Relaxed structures from a DFT study of Si at the coincidence interface of Ru(0001) with Si-terminated 3C-SiC(111)

They can include metastable forms and reference structures, such as a clean host or a free molecule. Learned potentials proposed many of the starting structures, and made any amorphous part.

A periodic cell (C36Ru83Si37), relaxed in r2SCAN with the first 30 atoms held:
156
Lattice="8.1126 4.6838 0 -8.1126 4.6838 0 0 0 25.0647" pbc="T T T"
Si 0.049 0.054 21.236
Si -2.673 1.611 21.236
Si 2.736 1.611 21.236
Si -5.365 3.158 21.236
Si 0.044 3.159 21.236
Si 5.453 3.158 21.236
Si -2.655 4.737 21.236
Si 2.754 4.737 21.236
Si 0.032 6.295 21.236
C 0.943 1.608 21.711
C -1.761 6.291 21.711
C 3.647 6.291 21.711
C -1.761 3.169 21.886
C 3.648 3.169 21.886
C -4.466 4.73 21.921
C 0.943 4.73 21.921
C 6.351 4.73 21.921
C 0.943 7.853 21.886
Ru -1.768 1.61 23.75
Ru 0.943 1.608 23.803
Ru -5.817 3.943 23.75
Ru -0.408 3.943 23.75
Ru 5 3.943 23.75
Ru -3.108 3.953 23.75
Ru 2.301 3.953 23.75
Ru -4.472 6.295 23.75
Ru -1.761 6.291 23.803
Ru 0.937 6.294 23.75
Ru 3.647 6.291 23.803
Ru -0.404 8.637 23.75
Ru -3.106 2.396 0.767
Ru -0.42 2.394 0.763
Ru 2.302 2.397 0.766
Ru -7.168 4.72 0.765
Ru -4.466 4.731 0.773
Ru -1.759 4.718 0.765
Ru 0.941 4.73 0.77
Ru 3.65 4.72 0.768
Ru 6.352 4.731 0.772
Ru -3.124 7.077 0.767
Ru -0.401 7.08 0.767
Ru 2.284 7.077 0.768
Ru -1.763 1.61 2.887
Ru 0.943 1.61 2.912
Ru -0.409 3.95 2.91
Ru -5.818 3.952 2.892
Ru -3.115 3.953 2.891
Ru 2.293 3.953 2.889
Ru 4.999 3.95 2.894
Ru -4.469 6.294 2.892
Ru -1.761 6.294 2.905
Ru 0.941 6.292 2.892
Ru 3.647 6.295 2.906
Ru -0.41 8.637 2.893
Ru -3.116 2.392 5.042
Ru -0.416 2.391 5.032
Ru 2.297 2.391 5.043
Ru -7.171 4.728 5.03
Ru -1.767 4.729 5.031
Ru 3.648 4.73 5.033
Ru -3.118 7.078 5.032
Ru -0.409 7.076 5.041
Ru 2.29 7.08 5.034
Ru -4.471 4.734 5.054
Ru 0.941 4.735 5.05
Ru 6.348 4.729 5.052
Ru -1.766 1.619 7.159
Ru 0.943 1.619 7.17
Ru -3.122 3.947 7.171
Ru 2.301 3.939 7.164
Ru -5.825 3.959 7.184
Ru -0.418 3.952 7.184
Ru 4.993 3.953 7.183
Ru -4.468 6.306 7.192
Ru -1.761 6.308 7.169
Ru 0.945 6.311 7.171
Ru 3.642 6.303 7.193
Ru -0.409 8.627 7.186
Ru 0.954 4.736 9.247
Ru -3.12 2.394 9.302
Ru -0.393 2.379 9.28
Ru 2.249 2.389 9.322
Ru -4.471 4.74 9.289
Ru 3.645 4.749 9.286
Ru 6.357 4.741 9.27
Ru -7.182 4.765 9.276
Ru -1.778 4.755 9.265
Ru -3.099 7.077 9.305
Ru -0.418 7.064 9.319
Ru 2.292 7.08 9.314
Si -0.394 3.971 11.216
Ru 5.024 3.927 11.343
Ru -1.823 1.576 11.352
Ru -5.803 3.935 11.362
Ru -3.086 4.007 11.364
Ru 2.361 4.022 11.354
Ru -4.537 6.304 11.353
Ru 0.89 6.263 11.375
Ru -0.386 8.705 11.357
Ru -1.774 6.324 11.497
Ru 3.64 6.337 11.476
Ru 0.841 1.854 11.792
Si -2.606 1.585 13.653
Si -5.387 3.214 13.661
Si 5.424 3.222 13.658
Si -2.703 4.688 13.668
Si 2.73 4.678 13.655
Si -5.283 6.279 13.672
Si 0.105 6.295 13.674
Si 0.01 9.337 13.666
Si 0.049 3.161 13.755
C 0.966 1.564 14.232
C -1.757 6.288 14.209
C 3.653 6.285 14.218
C -1.744 3.164 14.335
C 3.653 3.166 14.371
C -4.459 4.719 14.384
C 0.94 4.709 14.351
C 6.354 4.723 14.377
C 0.954 7.841 14.377
Si 0.953 1.592 16.189
Si -1.756 3.165 16.218
Si 3.654 3.165 16.23
Si -4.459 4.724 16.238
Si 0.945 4.721 16.226
Si 6.354 4.723 16.233
Si -1.758 6.289 16.169
Si 3.653 6.285 16.169
Si 0.948 7.845 16.234
C -0.84 1.604 16.823
C -3.561 3.149 16.824
C 1.842 3.149 16.826
C -6.269 4.731 16.836
C -0.864 4.737 16.822
C 4.545 4.737 16.831
C -3.546 6.288 16.83
C 1.862 6.281 16.824
C -0.862 7.835 16.83
Si -0.847 1.606 18.719
Si -3.563 3.155 18.718
Si 1.843 3.156 18.721
Si -6.27 4.734 18.726
Si -0.863 4.735 18.718
Si 4.546 4.735 18.721
Si -3.55 6.289 18.721
Si 1.857 6.285 18.718
Si -0.862 7.84 18.721
C 0.032 0.029 19.334
C -2.64 1.602 19.335
C 2.767 1.602 19.335
C -5.37 3.181 19.332
C 0.037 3.184 19.333
C 5.445 3.183 19.336
C -2.671 4.712 19.334
C 2.737 4.711 19.335
C 0.063 6.286 19.334

A periodic cell (C36Ru83Si37), relaxed in r2SCAN with the first 30 atoms held:
156
Lattice="8.1126 4.6838 0 -8.1126 4.6838 0 0 0 25.0647" pbc="T T T"
Si 0.049 0.054 21.236
Si -2.673 1.611 21.236
Si 2.736 1.611 21.236
Si -5.365 3.158 21.236
Si 0.044 3.159 21.236
Si 5.453 3.158 21.236
Si -2.655 4.737 21.236
Si 2.754 4.737 21.236
Si 0.032 6.295 21.236
C 0.943 1.608 21.711
C -1.761 6.291 21.711
C 3.647 6.291 21.711
C -1.761 3.169 21.886
C 3.648 3.169 21.886
C -4.466 4.73 21.921
C 0.943 4.73 21.921
C 6.351 4.73 21.921
C 0.943 7.853 21.886
Ru -1.768 1.61 23.75
Ru 0.943 1.608 23.803
Ru -5.817 3.943 23.75
Ru -0.408 3.943 23.75
Ru 5 3.943 23.75
Ru -3.108 3.953 23.75
Ru 2.301 3.953 23.75
Ru -4.472 6.295 23.75
Ru -1.761 6.291 23.803
Ru 0.937 6.294 23.75
Ru 3.647 6.291 23.803
Ru -0.404 8.637 23.75
Ru -3.104 2.396 0.763
Ru -0.418 2.392 0.761
Ru 2.303 2.396 0.76
Ru -7.167 4.721 0.761
Ru -4.465 4.732 0.769
Ru -1.758 4.72 0.763
Ru 0.943 4.731 0.769
Ru 3.65 4.72 0.764
Ru 6.352 4.732 0.769
Ru -3.123 7.076 0.763
Ru -0.4 7.08 0.763
Ru 2.285 7.077 0.764
Ru -1.761 1.607 2.881
Ru 0.944 1.608 2.915
Ru 5.001 3.949 2.884
Ru -5.815 3.95 2.882
Ru -3.113 3.954 2.883
Ru -0.408 3.95 2.886
Ru 2.294 3.953 2.881
Ru -4.466 6.291 2.885
Ru -1.761 6.292 2.899
Ru 0.942 6.291 2.883
Ru 3.647 6.293 2.899
Ru -0.41 8.637 2.884
Ru -3.115 2.393 5.023
Ru -0.417 2.395 5.019
Ru 2.303 2.394 5.019
Ru -7.171 4.722 5.02
Ru -4.463 4.731 5.041
Ru -1.764 4.733 5.024
Ru 0.941 4.734 5.042
Ru 3.651 4.731 5.023
Ru 6.349 4.73 5.041
Ru -3.11 7.075 5.024
Ru -0.41 7.07 5.024
Ru 2.293 7.071 5.023
Ru -1.773 1.6 7.147
Ru 0.943 1.61 7.142
Ru -5.8 3.948 7.147
Ru 2.293 3.967 7.146
Ru -3.111 3.951 7.181
Ru -0.413 3.97 7.154
Ru 5.001 3.951 7.182
Ru -4.447 6.292 7.153
Ru -1.761 6.294 7.189
Ru 0.943 6.296 7.181
Ru 3.647 6.293 7.174
Ru -0.421 8.621 7.154
Ru -0.413 2.392 9.196
Ru 2.297 2.395 9.195
Ru -7.168 4.728 9.195
Ru -3.123 2.393 9.283
Ru -4.47 4.746 9.287
Ru -1.753 4.735 9.311
Ru 0.936 4.723 9.287
Ru 3.653 4.739 9.284
Ru 6.367 4.732 9.288
Ru -3.114 7.068 9.311
Ru -0.415 7.08 9.31
Ru 2.298 7.067 9.284
Si 0.942 1.608 11.224
Ru -1.829 1.627 11.347
Ru -5.796 3.885 11.346
Ru 2.342 4.003 11.347
Ru -0.325 3.786 11.383
Ru 5.039 3.908 11.36
Ru -3.094 4.008 11.36
Ru -4.65 6.305 11.383
Ru 0.886 6.284 11.36
Ru 3.647 6.293 11.431
Ru -0.308 8.788 11.383
Ru -1.761 6.293 11.498
Si 0.021 0.012 13.713
Si -2.609 1.601 13.674
Si -5.391 3.215 13.674
Si 0.023 3.201 13.713
Si 5.426 3.219 13.676
Si -2.697 4.682 13.676
Si 2.715 4.683 13.674
Si -5.329 6.288 13.713
Si 0.099 6.282 13.676
C -1.761 6.289 14.213
C 3.647 6.289 14.222
C 0.943 1.606 14.29
C -1.766 3.167 14.378
C 3.649 3.17 14.377
C -4.468 4.726 14.385
C 0.945 4.727 14.386
C 6.35 4.731 14.385
C 0.944 7.847 14.378
Si 0.943 1.606 16.198
Si -1.764 3.166 16.241
Si 3.647 3.17 16.241
Si -4.468 4.726 16.244
Si 0.946 4.728 16.244
Si 6.35 4.732 16.244
Si -1.762 6.29 16.176
Si 3.647 6.29 16.179
Si 0.945 7.85 16.241
C -0.851 1.608 16.848
C -3.571 3.154 16.84
C 1.841 3.158 16.848
C -6.275 4.736 16.848
C -0.868 4.741 16.834
C 4.54 4.742 16.839
C -3.55 6.291 16.834
C 1.859 6.29 16.84
C -0.867 7.839 16.834
Si -0.853 1.608 18.728
Si -3.569 3.158 18.727
Si 1.842 3.162 18.729
Si -6.273 4.735 18.729
Si -0.866 4.738 18.724
Si 4.542 4.739 18.727
Si -3.554 6.291 18.723
Si 1.855 6.291 18.727
Si -0.865 7.843 18.724
C 0.029 0.03 19.341
C -2.645 1.605 19.343
C 2.765 1.604 19.341
C -5.374 3.185 19.343
C 0.034 3.187 19.341
C 5.442 3.186 19.339
C -2.674 4.714 19.339
C 2.735 4.715 19.343
C 0.061 6.289 19.339

A periodic cell (C36Ru83Si37), relaxed in r2SCAN with the first 30 atoms held:
156
Lattice="8.1126 4.6838 0 -8.1126 4.6838 0 0 0 25.0647" pbc="T T T"
Si 0.049 0.054 21.236
Si -2.673 1.611 21.236
Si 2.736 1.611 21.236
Si -5.365 3.158 21.236
Si 0.044 3.159 21.236
Si 5.453 3.158 21.236
Si -2.655 4.737 21.236
Si 2.754 4.737 21.236
Si 0.032 6.295 21.236
C 0.943 1.608 21.711
C -1.761 6.291 21.711
C 3.647 6.291 21.711
C -1.761 3.169 21.886
C 3.648 3.169 21.886
C -4.466 4.73 21.921
C 0.943 4.73 21.921
C 6.351 4.73 21.921
C 0.943 7.853 21.886
Ru -1.768 1.61 23.75
Ru 0.943 1.608 23.803
Ru -5.817 3.943 23.75
Ru -0.408 3.943 23.75
Ru 5 3.943 23.75
Ru -3.108 3.953 23.75
Ru 2.301 3.953 23.75
Ru -4.472 6.295 23.75
Ru -1.761 6.291 23.803
Ru 0.937 6.294 23.75
Ru 3.647 6.291 23.803
Ru -0.404 8.637 23.75
Ru -3.102 2.398 0.767
Ru -0.419 2.394 0.775
Ru 2.306 2.398 0.766
Ru -7.166 4.72 0.768
Ru -4.462 4.732 0.774
Ru -1.758 4.72 0.769
Ru 0.946 4.731 0.771
Ru 3.651 4.72 0.77
Ru 6.355 4.732 0.772
Ru -3.121 7.078 0.771
Ru -0.398 7.083 0.769
Ru 2.286 7.077 0.771
Ru -1.759 1.611 2.902
Ru 0.946 1.611 2.913
Ru -5.813 3.952 2.896
Ru -3.109 3.953 2.905
Ru -0.406 3.953 2.901
Ru 2.297 3.953 2.902
Ru 5.003 3.952 2.896
Ru -4.462 6.295 2.895
Ru -1.759 6.295 2.909
Ru 0.946 6.295 2.894
Ru 3.65 6.296 2.909
Ru -0.406 8.641 2.905
Ru -3.11 2.395 5.037
Ru 2.31 2.396 5.035
Ru -7.164 4.725 5.036
Ru -1.763 4.737 5.036
Ru 0.952 4.74 5.046
Ru 3.651 4.732 5.041
Ru -3.111 7.08 5.037
Ru -0.4 7.08 5.042
Ru 2.299 7.081 5.038
Ru -0.405 2.396 5.062
Ru -4.461 4.737 5.064
Ru 6.356 4.732 5.051
Ru -1.742 1.627 7.171
Ru 0.944 1.621 7.156
Ru -3.111 3.947 7.182
Ru -0.41 3.95 7.164
Ru 2.31 3.947 7.184
Ru -5.822 3.961 7.193
Ru 5.003 3.965 7.192
Ru -4.453 6.307 7.189
Ru -1.751 6.304 7.183
Ru 0.956 6.303 7.188
Ru 3.656 6.297 7.191
Ru -0.4 8.632 7.191
Ru -3.105 2.396 9.316
Si -0.35 2.394 9.279
Ru 2.28 2.385 9.318
Ru -4.456 4.737 9.287
Ru -1.782 4.74 9.297
Ru 0.965 4.716 9.286
Ru 3.654 4.744 9.307
Ru 6.38 4.745 9.314
Ru -7.187 4.761 9.326
Ru -3.086 7.082 9.302
Ru -0.403 7.057 9.306
Ru 2.318 7.075 9.303
Ru -0.385 3.843 11.309
Ru -1.722 1.639 11.382
Ru -5.785 3.913 11.352
Ru 5.043 3.911 11.358
Ru -3.101 3.997 11.363
Ru 2.332 3.989 11.362
Ru -4.462 6.291 11.351
Ru 0.931 6.268 11.356
Ru -0.384 8.64 11.368
Ru -1.743 6.267 11.476
Ru 3.663 6.286 11.491
Ru 1.01 1.555 11.628
Si -2.622 1.589 13.658
Si -5.396 3.211 13.662
Si 0.004 3.223 13.653
Si 5.417 3.21 13.664
Si -2.703 4.68 13.663
Si 2.702 4.675 13.664
Si -5.318 6.287 13.662
Si 0.096 6.286 13.66
Si 0.001 9.357 13.671
C 0.93 1.608 14.203
C -1.766 6.286 14.209
C 3.639 6.283 14.206
C -1.773 3.16 14.352
C 3.64 3.163 14.363
C -4.476 4.727 14.367
C 0.931 4.726 14.37
C 6.34 4.725 14.37
C 0.939 7.848 14.363
Si 0.937 1.605 16.167
Si -1.768 3.163 16.221
Si 3.642 3.163 16.225
Si -4.473 4.727 16.227
Si 0.935 4.725 16.227
Si 6.345 4.726 16.23
Si -1.765 6.287 16.167
Si 3.642 6.286 16.168
Si 0.938 7.848 16.226
C -0.851 1.605 16.824
C -3.576 3.153 16.823
C 1.833 3.152 16.824
C -6.282 4.74 16.824
C -0.875 4.736 16.824
C 4.535 4.737 16.826
C -3.554 6.288 16.825
C 1.853 6.287 16.824
C -0.871 7.837 16.825
Si -0.853 1.607 18.717
Si -3.572 3.158 18.717
Si 1.837 3.158 18.718
Si -6.277 4.737 18.718
Si -0.869 4.736 18.717
Si 4.54 4.736 18.718
Si -3.557 6.29 18.717
Si 1.852 6.289 18.717
Si -0.867 7.842 18.717
C 0.027 0.03 19.334
C -2.647 1.604 19.333
C 2.762 1.604 19.334
C -5.377 3.185 19.333
C 0.032 3.185 19.334
C 5.44 3.184 19.334
C -2.677 4.713 19.334
C 2.732 4.713 19.334
C 0.058 6.287 19.333

A periodic cell (C36Ru83Si37), relaxed in r2SCAN with the first 30 atoms held:
156
Lattice="8.1126 4.6838 0 -8.1126 4.6838 0 0 0 25.0647" pbc="T T T"
Si 0.049 0.054 21.236
Si -2.673 1.611 21.236
Si 2.736 1.611 21.236
Si -5.365 3.158 21.236
Si 0.044 3.159 21.236
Si 5.453 3.158 21.236
Si -2.655 4.737 21.236
Si 2.754 4.737 21.236
Si 0.032 6.295 21.236
C 0.943 1.608 21.711
C -1.761 6.291 21.711
C 3.647 6.291 21.711
C -1.761 3.169 21.886
C 3.648 3.169 21.886
C -4.466 4.73 21.921
C 0.943 4.73 21.921
C 6.351 4.73 21.921
C 0.943 7.853 21.886
Ru -1.768 1.61 23.75
Ru 0.943 1.608 23.803
Ru -5.817 3.943 23.75
Ru -0.408 3.943 23.75
Ru 5 3.943 23.75
Ru -3.108 3.953 23.75
Ru 2.301 3.953 23.75
Ru -4.472 6.295 23.75
Ru -1.761 6.291 23.803
Ru 0.937 6.294 23.75
Ru 3.647 6.291 23.803
Ru -0.404 8.637 23.75
Ru -3.105 2.396 0.766
Ru -0.418 2.392 0.771
Ru 2.304 2.395 0.767
Ru -7.166 4.721 0.767
Ru -4.465 4.731 0.78
Ru -1.759 4.721 0.767
Ru 0.944 4.731 0.777
Ru 3.649 4.72 0.772
Ru 6.352 4.731 0.776
Ru -3.123 7.075 0.767
Ru -0.4 7.079 0.77
Ru 2.287 7.077 0.767
Ru -1.761 1.607 2.895
Ru 0.945 1.607 2.921
Ru -5.817 3.949 2.902
Ru 5.002 3.949 2.895
Ru -3.112 3.951 2.901
Ru -0.408 3.951 2.898
Ru 2.295 3.951 2.897
Ru -4.464 6.292 2.901
Ru -1.763 6.291 2.921
Ru 0.944 6.291 2.897
Ru 3.648 6.294 2.922
Ru -0.409 8.636 2.894
Ru -3.108 2.384 5.036
Ru -0.409 2.392 5.046
Ru 2.295 2.394 5.037
Ru -7.176 4.729 5.037
Ru -1.756 4.729 5.037
Ru 3.646 4.728 5.047
Ru -3.111 7.079 5.037
Ru -0.405 7.072 5.046
Ru 2.291 7.069 5.037
Ru -4.465 4.731 5.076
Ru 0.943 4.731 5.059
Ru 6.352 4.731 5.054
Ru -1.75 1.612 7.183
Ru 0.94 1.613 7.192
Ru -3.119 3.946 7.165
Ru 2.298 3.942 7.193
Ru -5.816 3.959 7.166
Ru -0.414 3.953 7.194
Ru 4.994 3.958 7.185
Ru -4.455 6.29 7.165
Ru -1.754 6.294 7.192
Ru 0.95 6.298 7.193
Ru 3.646 6.286 7.192
Ru -0.41 8.624 7.184
Si -4.463 4.731 9.218
Ru -3.126 2.37 9.313
Ru -0.399 2.393 9.314
Ru 2.287 2.361 9.318
Ru 0.945 4.732 9.293
Ru 3.641 4.737 9.314
Ru 6.354 4.732 9.29
Ru -7.18 4.753 9.313
Ru -1.78 4.753 9.319
Ru -3.088 7.072 9.313
Ru -0.41 7.064 9.315
Ru 2.325 7.078 9.319
Ru -5.738 3.952 11.34
Ru -3.152 4.015 11.341
Ru -4.504 6.227 11.339
Ru -1.802 1.593 11.355
Ru -0.38 3.941 11.359
Ru 5.037 3.926 11.356
Ru 2.292 3.977 11.358
Ru 0.921 6.274 11.359
Ru -0.404 8.678 11.356
Ru 0.936 1.621 11.537
Ru -1.744 6.294 11.536
Ru 3.642 6.278 11.537
Si -2.606 1.6 13.664
Si -5.403 3.217 13.651
Si 0.019 3.22 13.662
Si 5.425 3.221 13.663
Si -8.105 4.682 13.663
Si -2.688 4.673 13.651
Si 2.71 4.685 13.662
Si -5.307 6.296 13.651
Si 0.097 6.283 13.663
C 0.945 1.606 14.202
C -1.764 6.288 14.202
C 3.645 6.293 14.202
C -1.759 3.167 14.355
C 3.646 3.171 14.355
C -4.466 4.729 14.36
C 0.942 4.729 14.374
C 6.351 4.729 14.374
C 0.94 7.85 14.355
Si 0.944 1.606 16.166
Si -1.76 3.168 16.22
Si 3.646 3.169 16.22
Si -4.466 4.729 16.221
Si 0.943 4.729 16.23
Si 6.351 4.729 16.23
Si -1.763 6.29 16.166
Si 3.647 6.292 16.166
Si 0.942 7.851 16.22
C -0.845 1.609 16.824
C -3.57 3.156 16.822
C 1.838 3.155 16.824
C -6.276 4.74 16.822
C -0.869 4.741 16.824
C 4.539 4.742 16.824
C -3.551 6.292 16.822
C 1.859 6.292 16.824
C -0.866 7.838 16.824
Si -0.849 1.608 18.716
Si -3.569 3.16 18.715
Si 1.84 3.159 18.717
Si -6.274 4.738 18.715
Si -0.866 4.738 18.717
Si 4.542 4.738 18.717
Si -3.554 6.292 18.715
Si 1.855 6.292 18.717
Si -0.864 7.843 18.716
C 0.03 0.031 19.333
C -2.644 1.605 19.333
C 2.765 1.605 19.333
C -5.374 3.186 19.333
C 0.034 3.186 19.334
C 5.442 3.186 19.333
C -2.675 4.715 19.333
C 2.734 4.714 19.334
C 0.061 6.289 19.334

A periodic cell (C36Ru84Si37), relaxed in r2SCAN with the first 30 atoms held:
157
Lattice="8.1126 4.6838 0 -8.1126 4.6838 0 0 0 25.0647" pbc="T T T"
Si 0.049 0.054 21.236
Si -2.673 1.611 21.236
Si 2.736 1.611 21.236
Si -5.365 3.158 21.236
Si 0.044 3.159 21.236
Si 5.453 3.158 21.236
Si -2.655 4.737 21.236
Si 2.754 4.737 21.236
Si 0.032 6.295 21.236
C 0.943 1.608 21.711
C -1.761 6.291 21.711
C 3.647 6.291 21.711
C -1.761 3.169 21.886
C 3.648 3.169 21.886
C -4.466 4.73 21.921
C 0.943 4.73 21.921
C 6.351 4.73 21.921
C 0.943 7.853 21.886
Ru -1.768 1.61 23.75
Ru 0.943 1.608 23.803
Ru -5.817 3.943 23.75
Ru -0.408 3.943 23.75
Ru 5 3.943 23.75
Ru -3.108 3.953 23.75
Ru 2.301 3.953 23.75
Ru -4.472 6.295 23.75
Ru -1.761 6.291 23.803
Ru 0.937 6.294 23.75
Ru 3.647 6.291 23.803
Ru -0.404 8.637 23.75
Ru -3.111 2.399 0.756
Ru -0.427 2.394 0.758
Ru 2.298 2.399 0.758
Ru -7.175 4.721 0.756
Ru -4.47 4.734 0.76
Ru -1.766 4.722 0.759
Ru 0.938 4.733 0.76
Ru 3.644 4.721 0.758
Ru 6.347 4.733 0.76
Ru -3.129 7.08 0.757
Ru -0.406 7.084 0.755
Ru 2.279 7.079 0.759
Ru -1.775 1.612 2.878
Ru 0.926 1.614 2.887
Ru -5.831 3.955 2.871
Ru -3.125 3.956 2.873
Ru -0.422 3.952 2.872
Ru 2.283 3.958 2.873
Ru 4.988 3.956 2.878
Ru -4.477 6.3 2.873
Ru -1.775 6.3 2.887
Ru 0.928 6.297 2.872
Ru 3.635 6.297 2.888
Ru -0.424 8.642 2.891
Ru -3.125 2.399 5.007
Ru -0.442 2.399 5.018
Ru 2.277 2.401 5.004
Ru -7.195 4.731 5.005
Ru -4.483 4.742 5.011
Ru -1.783 4.733 5.005
Ru 0.922 4.736 5.014
Ru 3.628 4.728 5.012
Ru 6.329 4.741 5.022
Ru -3.14 7.091 5.013
Ru -0.425 7.089 5.008
Ru 2.272 7.081 5.009
Ru 0.901 1.628 7.107
Ru -5.838 3.954 7.112
Ru -3.134 3.958 7.134
Ru -0.443 3.963 7.144
Ru 2.266 3.957 7.139
Ru -4.49 6.316 7.141
Ru -1.795 6.305 7.106
Ru 0.93 6.304 7.121
Ru 3.615 6.302 7.121
Ru -1.787 1.616 7.169
Ru 4.976 3.967 7.167
Ru -0.451 8.65 7.168
Ru -3.182 2.414 9.23
Ru 2.222 2.379 9.236
Ru 0.899 4.742 9.214
Ru -7.171 4.774 9.182
Ru -4.494 4.756 9.191
Ru -1.791 4.783 9.234
Ru -0.449 7.053 9.212
Ru -0.432 2.406 9.282
Ru 3.588 4.754 9.261
Ru -3.137 7.069 9.255
Ru 2.274 7.08 9.254
Ru 6.326 4.745 9.398
Si 0.115 8.391 11.119
Ru -1.9 1.98 11.316
Ru 4.649 3.766 11.292
Ru -0.425 3.974 11.347
Ru 2.22 3.964 11.332
Ru -3.085 4.128 11.333
Ru -4.646 6.27 11.321
Ru -5.683 3.909 11.35
Ru 0.927 6.211 11.359
Ru 3.587 6.266 11.383
Ru -1.773 6.388 11.445
Ru 0.828 1.572 11.462
Ru 6.608 4.599 12.316
Si -5.359 3.205 13.659
Si 0.043 3.215 13.664
Si -2.673 4.671 13.675
Si 2.72 4.677 13.658
Si -5.287 6.263 13.665
Si 0.127 6.253 13.673
Si -2.638 1.66 13.758
Si -2.689 7.791 13.787
Si -7.947 4.694 13.886
C 1.001 1.627 14.294
C -1.728 6.246 14.277
C 3.651 6.28 14.258
C -1.729 3.169 14.397
C 3.653 3.159 14.381
C -4.44 4.716 14.392
C 0.966 4.711 14.403
C 6.37 4.725 14.418
C 0.992 7.813 14.405
Si 0.977 1.615 16.226
Si -4.444 4.72 16.246
Si -1.737 6.269 16.212
Si 3.661 6.282 16.199
Si -1.738 3.164 16.257
Si 3.666 3.161 16.251
Si 0.964 4.719 16.255
Si 6.382 4.718 16.27
Si 0.975 7.83 16.265
C -3.551 3.147 16.846
C 4.567 4.732 16.841
C -3.533 6.284 16.845
C -0.842 7.828 16.848
C -0.825 1.601 16.85
C 1.865 3.158 16.862
C -6.254 4.732 16.85
C -0.843 4.728 16.858
C 1.878 6.277 16.858
Si -0.839 1.603 18.738
Si -3.557 3.155 18.731
Si 1.856 3.158 18.742
Si -6.26 4.732 18.736
Si -0.852 4.731 18.739
Si 4.558 4.733 18.733
Si -3.543 6.286 18.732
Si 1.867 6.285 18.739
Si -0.851 7.838 18.737
C 0.041 0.027 19.342
C -2.634 1.601 19.342
C -5.363 3.181 19.343
C 0.047 3.181 19.344
C 5.454 3.181 19.341
C -2.664 4.71 19.342
C 2.749 4.712 19.345
C -5.337 6.285 19.344
C 0.071 6.284 19.345
